Relaxed surfaces of AsZr4N4Br2 (R-3m)

Miller indices refer to the conventional cell with roughly a = 3.6 Å, c = 49.4 Å. A slab's termination, or an adsorbate's site, needn't be the most stable one. Unless it was free, the lattice is the bulk crystal's, which may come from another functional.

A (0001) slab (1 As, 2 Br, 4 N and 4 Zr atoms), relaxed in r2SCAN+rVV10:
11
Lattice="3.6082 0 0 -1.8041 3.1248 0 0 0 28.5601" pbc="T T F"
Br 0 0 7.5
Zr 0 2.083 9.487
N 1.804 1.042 9.929
N 0 2.083 11.679
Zr 1.804 1.042 12.118
As 0 0 14.28
Zr 0 2.083 16.442
N 1.804 1.042 16.881
N 0 2.083 18.631
Zr 1.804 1.042 19.073
Br 0 0 21.06
